Relaxed crystal structures

SrCa3Al16O28 (P2), relaxed in r2SCAN:
{"group": "P2", "cell": {"a": 12.921, "b": 8.914, "c": 5.475, "beta": 106.6}, "sites": [["Sr", "1a", 0, 0.807, 0], ["Ca", "1b", 0, 0.187, 0.5], ["Ca", "1c", 0.5, 0.3092, 0], ["Ca", "1d", 0.5, 0.6925, 0.5], ["Al", "2e", 0.1658, 0.0875, 0.0509], ["Al", "2e", 0.1675, 0.9136, 0.5518], ["Al", "2e", 0.6632, 0.5867, 0.0489], ["Al", "2e", 0.6625, 0.4144, 0.549], ["Al", "2e", 0.1213, 0.4375, 1.0028], ["Al", "2e", 0.1222, 0.5553, 0.5054], ["Al", "2e", 0.6194, 0.9416, 0.9943], ["Al", "2e", 0.6189, 0.0608, 0.4943], ["O", "1a", 0, 0.5244, 0], ["O", "1b", 0, 0.4677, 0.5], ["O", "1c", 0.5, 0.0332, 0], ["O", "1d", 0.5, 0.9681, 0.5], ["O", "2e", 0.1162, 0.0472, 0.3099], ["O", "2e", 0.1183, 0.9551, 0.8081], ["O", "2e", 0.6154, 0.5522, 0.3125], ["O", "2e", 0.6139, 0.4502, 0.811], ["O", "2e", 0.1193, 0.2549, 0.8992], ["O", "2e", 0.1256, 0.7403, 0.4172], ["O", "2e", 0.6189, 0.7565, 0.8992], ["O", "2e", 0.617, 0.2456, 0.3983], ["O", "2e", 0.1936, 0.4404, 0.3383], ["O", "2e", 0.1937, 0.5529, 0.841], ["O", "2e", 0.6902, 0.9452, 0.3309], ["O", "2e", 0.6911, 0.0576, 0.8305]]}

CaThNb2O8 (I-4), relaxed in r2SCAN:
{"group": "I-4", "cell": {"a": 5.302, "c": 11.229}, "sites": [["Ca", "2a", 0, 0, 0], ["Th", "2c", 0, 0.5, 0.25], ["Nb", "2b", 0, 0, 0.5], ["Nb", "2d", 0, 0.5, 0.75], ["O", "8g", 0.1691, 0.2435, 0.4096], ["O", "8g", 0.1727, 0.7465, 0.837]]}

CaThTa2O8 (C2), relaxed in PBEsol:
{"group": "I2", "cell": {"a": 5.45, "b": 11.098, "c": 5.088, "beta": 95.99}, "sites": [["Ca", "2a", 0, 0.631, 0], ["Th", "2b", 0, 0.3646, 0.5], ["Ta", "2a", 0, 0.0973, 0], ["Ta", "2b", 0, 0.9017, 0.5], ["O", "4c", 0.2338, 0.0273, 0.7783], ["O", "4c", 0.237, 0.9659, 0.2758], ["O", "4c", 0.151, 0.2073, 0.2433], ["O", "4c", 0.1579, 0.7909, 0.7383]]}

CaCeNb2O8 (C2), relaxed in r2SCAN:
{"group": "I2", "cell": {"a": 5.364, "b": 11.053, "c": 5.106, "beta": 94.63}, "sites": [["Ca", "2a", 0, 0.629, 0], ["Ce", "2b", 0, 0.3699, 0.5], ["Nb", "2a", 0, 0.1053, 0], ["Nb", "2b", 0, 0.8953, 0.5], ["O", "4c", 0.2391, 0.0287, 0.7921], ["O", "4c", 0.2428, 0.9651, 0.2864], ["O", "4c", 0.1531, 0.211, 0.2453], ["O", "4c", 0.1656, 0.7917, 0.7421]]}

CaCeNb2O8 (C2), relaxed in PBEsol:
{"group": "I2", "cell": {"a": 5.347, "b": 10.972, "c": 5.072, "beta": 95.26}, "sites": [["Ca", "2a", 0, 0.63, 0], ["Ce", "2b", 0, 0.3689, 0.5], ["Nb", "2a", 0, 0.1028, 0], ["Nb", "2b", 0, 0.8981, 0.5], ["O", "4c", 0.2387, 0.0282, 0.7857], ["O", "4c", 0.241, 0.9666, 0.2802], ["O", "4c", 0.1523, 0.2118, 0.2452], ["O", "4c", 0.1653, 0.7914, 0.742]]}

CaTa2O6 (Pbcn), relaxed in r2SCAN:
{"group": "Pbcn", "cell": {"a": 15.005, "b": 5.814, "c": 5.21}, "sites": [["Ca", "4c", 0, 0.209, 0.75], ["Ta", "8d", 0.1657, 0.3203, 0.2954], ["O", "8d", 0.0882, 0.1048, 0.4002], ["O", "8d", 0.1021, 0.4246, -0.0066], ["O", "8d", 0.2571, 0.1389, 0.1192]]}
